Relaxed structures from a DFT study of Ga on Zn's site next to interstitial O in InGaZnO4 (P2/m); Ga and Zn ordered in rows

They can include metastable forms, forms that only their symmetry keeps from distorting, and reference structures, such as a clean host or a free molecule. Many lattices were held, and may come from another functional. Learned potentials proposed many of the starting structures, and made any amorphous part.

A supercell with the defect (25 Ga, 24 In, 97 O and 23 Zn atoms, net moment 1 μB), relaxed in HSE06:
169
Lattice="-6.6269 -7.6318 8.5523 -6.6422 7.5823 -8.6074 -3.3892 -9.5682 -8.6349" pbc="T T T"
O -9.86 -1.891 -14.974
O -13.367 -5.803 -12.856
O -9.993 -5.769 -12.757
O -6.718 -5.764 -12.837
O -11.621 -2.907 -12.764
O -8.345 -2.925 -12.796
O -10.004 -0.063 -12.777
O -8.306 2.79 -12.664
In -11.675 -4.826 -11.781
In -8.37 -4.828 -11.704
In -10.017 -1.982 -11.685
In -6.688 -1.973 -11.664
In -8.335 0.875 -11.662
O -11.688 -6.733 -10.756
O -6.724 -3.898 -10.675
O -8.368 -1.048 -10.673
O -8.385 -6.724 -10.608
O -10.029 -3.885 -10.593
Zn -11.653 -6.692 -8.775
Ga -13.258 -9.548 -8.681
Ga -6.836 -9.425 -8.728
Zn -5.038 -6.762 -8.673
Ga -14.946 -6.735 -8.67
Ga -8.438 -6.664 -8.661
Zn -6.684 -3.892 -8.69
Zn -8.345 -1.063 -8.687
Zn -9.994 1.796 -8.679
Ga -10.046 -3.863 -8.645
Ga -5.011 -1.064 -8.59
Ga -6.647 1.684 -8.624
Ga -8.245 4.451 -8.625
O -13.332 -7.682 -8.448
O -6.852 -7.588 -8.419
O -8.438 -4.812 -8.443
O -10.08 -1.998 -8.44
O -6.652 3.485 -8.36
O -7.118 5.86 -8.446
O -9.99 -7.634 -8.336
O -11.633 -4.784 -8.324
O -4.976 -4.808 -8.291
O -6.627 -1.956 -8.291
O -8.285 0.864 -8.29
O -5.134 -9.665 -8.156
O -13.333 -9.611 -6.48
O -15.022 -6.766 -6.514
O -10.048 -3.881 -6.458
O -8.388 4.689 -6.461
O -9.967 -9.537 -6.382
O -8.426 -6.71 -6.437
O -4.937 -6.705 -6.382
O -3.396 -3.892 -6.439
O -5.043 -1.064 -6.425
O -11.688 -1.042 -6.449
O -6.698 1.767 -6.374
O -4.93 4.819 -6.38
O -6.83 -9.572 -6.25
O -11.596 -6.675 -6.332
O -6.617 -3.85 -6.338
O -13.244 -3.832 -6.327
O -8.27 -1.006 -6.331
O -9.917 1.872 -6.349
Ga -14.929 -10.517 -6.165
Zn -5.043 -10.47 -6.19
Zn -11.655 -10.541 -6.081
Ga -8.373 -10.521 -6.131
Zn -13.303 -7.676 -6.103
Ga -9.996 -7.658 -6.149
Zn -6.714 -7.643 -6.084
Ga -3.328 -7.634 -6.076
Ga -11.637 -4.802 -6.145
Ga -4.999 -4.816 -6.143
Ga -6.652 -1.968 -6.136
Ga -8.305 0.881 -6.137
Zn -4.98 0.885 -6.059
Zn -6.657 3.75 -6.115
Zn -8.353 -4.795 -6.039
Zn -9.994 -1.962 -6.041
Zn -3.328 -1.955 -6.039
O -8.416 -10.567 -4.192
O -10.001 -7.691 -4.205
O -11.642 -4.813 -4.196
O -5.012 -4.814 -4.198
O -6.661 -1.96 -4.193
O -13.29 -1.95 -4.184
O -8.32 0.894 -4.202
O -10.004 -13.384 -4.12
O -11.641 -10.541 -4.1
O -13.295 -7.695 -4.119
O -6.656 -7.602 -4.085
O -8.32 -4.784 -4.057
O -9.961 -1.948 -4.057
O -3.305 -1.929 -4.055
O -11.617 0.902 -4.074
O -4.949 0.924 -4.076
In -6.688 -9.567 -3.202
In -11.676 -12.454 -3.114
In -8.356 -12.436 -3.094
In -10.007 -9.593 -3.071
In -11.644 -6.743 -3.123
In -8.338 -6.712 -3.081
In -13.294 -3.887 -3.098
In -6.666 -3.853 -3.063
In -3.353 -3.857 -3.071
In -11.612 -1.002 -3.054
In -8.299 -0.996 -3.076
In -4.995 -0.993 -3.091
In -9.948 1.871 -3.112
In -6.64 1.876 -3.125
In -3.323 1.902 -3.102
In -5.023 -6.704 -3.046
In -9.989 -3.857 -3.04
In -1.665 -0.982 -3.04
O -11.712 -14.378 -2.123
O -6.688 -11.467 -2.145
O -8.34 -8.641 -2.11
O -10.017 -5.789 -2.078
O -3.369 -5.77 -2.057
O -11.676 -2.915 -2.057
O -5.02 -2.899 -2.067
O -6.648 -0.031 -2.086
O -8.322 -14.326 -2.006
O -10.016 -11.511 -1.969
O -11.656 -8.653 -1.978
O -5.034 -8.622 -1.979
O -13.294 -5.838 -2.004
O -9.916 -0.005 -1.984
O -3.326 -0.013 -1.974
O -6.67 -5.744 -1.945
O -8.312 -2.891 -1.948
O -1.713 -2.93 -1.945
Zn -6.672 -11.445 -0.165
Zn -8.32 -8.616 -0.129
Zn -9.982 -5.746 -0.097
Zn -4.979 -2.862 -0.079
Zn -11.72 -2.833 -0.059
Ga -13.185 0.005 -0.115
Zn -6.627 -0.004 -0.095
Ga -10.004 -11.514 -0.035
Ga -5.044 -8.617 -0.039
Ga -6.679 -5.749 -0.007
Ga -8.326 -2.894 -0.009
O -9.879 -15.281 0.14
O -8.368 -12.449 0.146
O -10.021 -9.634 0.156
O -11.653 -6.83 0.18
O -5.078 -6.745 0.178
O -6.708 -3.866 0.186
O -8.318 -1.006 0.168
O -11.48 -0.802 0.198
O -6.629 -9.537 0.296
O -8.274 -6.683 0.289
O -9.945 -3.799 0.276
O -3.286 -3.84 0.287
O -4.906 -0.905 0.299
O -6.691 -5.766 2.142
O -8.343 -2.901 2.125
O -9.9 -5.713 2.236
O -4.932 -2.83 2.223
O -8.251 -8.576 2.255
Ga -8.29 -6.693 2.439
Ga -9.953 -3.82 2.401
Zn -8.306 -12.416 2.513
Ga -6.641 -9.54 2.461
Zn -4.992 -6.694 2.545
Zn -6.642 -3.826 2.526
Ga -3.323 -3.815 2.456
O -8.283 -6.708 4.391
In -6.631 -5.715 5.516
O -6.649 -7.608 6.571
